Relaxed structures from a DFT study of gaseous SiHMe2; name: hydridodimethylsilicon

They can include metastable forms and fragments. An ion may have rearranged or come apart. Learned potentials proposed many of the starting structures.

The cation of SiHMe2 (2 C, 7 H and 1 Si atoms, charge +1, singlet), relaxed in ωB97X-D3(BJ):
10
pbc="F F F"
Si -0.379 -0.087 0.466
H -1.256 -0.308 1.628
C 0.05 -1.535 -0.544
H 0.62 -2.235 0.083
H -0.864 -2.066 -0.836
H 0.637 -1.281 -1.427
C 0.212 1.605 0.176
H -0.641 2.294 0.155
H 0.797 1.704 -0.738
H 0.824 1.908 1.037

The anion of SiHMe2 (2 C, 7 H and 1 Si atoms, charge -1, singlet), relaxed in ωB97X-D3(BJ):
10
pbc="F F F"
Si -0.84 0.183 -0.785
H -1.862 0.638 0.285
C 0.633 1.33 -0.199
H 1.55 1.071 -0.743
H 0.844 1.243 0.876
H 0.417 2.384 -0.419
C -0.273 -1.456 0.119
H 0.02 -1.291 1.165
H -1.075 -2.206 0.105
H 0.586 -1.896 -0.404
